Ca3S2Se (P-6m2)

The formula and the starting structure were drawn at random, so another structure may well be more stable.

We optimised the atoms and lattice with plane-wave r2SCAN in VASP, keeping the symmetry. We then ran the hybrid HSE06@PBE (GPAW) on the result. For comparison we relaxed it with PBEsol (Quantum ESPRESSO) and the machine-learned potential PET-OMat-S.

Computing times, on virtual CPUs of a shared Intel Xeon server
Method | k-points | One run
r2SCAN (VASP) | 7×7×3 | not given
r2SCAN (GPAW) | 7×7×3 | 3 min on 2 CPUs
PBEsol (Quantum ESPRESSO) | 7×7×3 | not given
r2SCAN+rVV10 (VASP) | 7×7×3 | not given
HSE06@PBE (GPAW) | 4×4×2 | 65 s on 2 CPUs
PET-OMat-S | n/a | under 1 s on 1 CPU
One run is the wall time to compute the 6-atom cell from scratch, at fixed geometry with those k-points, plus any analysis of its bands, orbitals and charges, which differs between methods.

The formation energy's elemental references include the S8 molecule.

data_Ca3S2Se
_symmetry_space_group_name_H-M 'P-6m2'
_symmetry_Int_Tables_number 187
_cell_length_a 4.035
_cell_length_b 4.035
_cell_length_c 10.38
_cell_angle_alpha 90
_cell_angle_beta 90
_cell_angle_gamma 120
loop_
_atom_site_label
_atom_site_fract_x
_atom_site_fract_y
_atom_site_fract_z
S1 0.6667 0.3333 0.333
Ca1 0.3333 0.6667 0.1747
Ca2 0 0 0.5
Se1 0 0 0

Band gap (eV): r2SCAN gives 2.32, HSE06@PBE gives 3.02, PBEsol gives 1.74
Formation energy (eV/atom): r2SCAN gives −2.331, PBEsol gives −2.093, PET-OMat-S gives −2.043
Volume per atom (Å³): r2SCAN gives 24.39, PBEsol gives 23.47, PET-OMat-S gives 24.56
Bulk modulus (GPa): PBEsol gives 57, PET-OMat-S gives 53
Harmonic-mean electron mass (m_e): r2SCAN gives 0.605, PBEsol gives 0.567
Harmonic-mean hole mass (m_e): r2SCAN gives 0.74, PBEsol gives 0.67
Shear modulus (GPa): PBEsol gives 35, PET-OMat-S gives 32

In r2SCAN the gap is indirect; the valence edge is mainly Se p; the conduction edge is mainly Ca d.

At 0 K, PBEsol finds no imaginary vibration at the zone centre.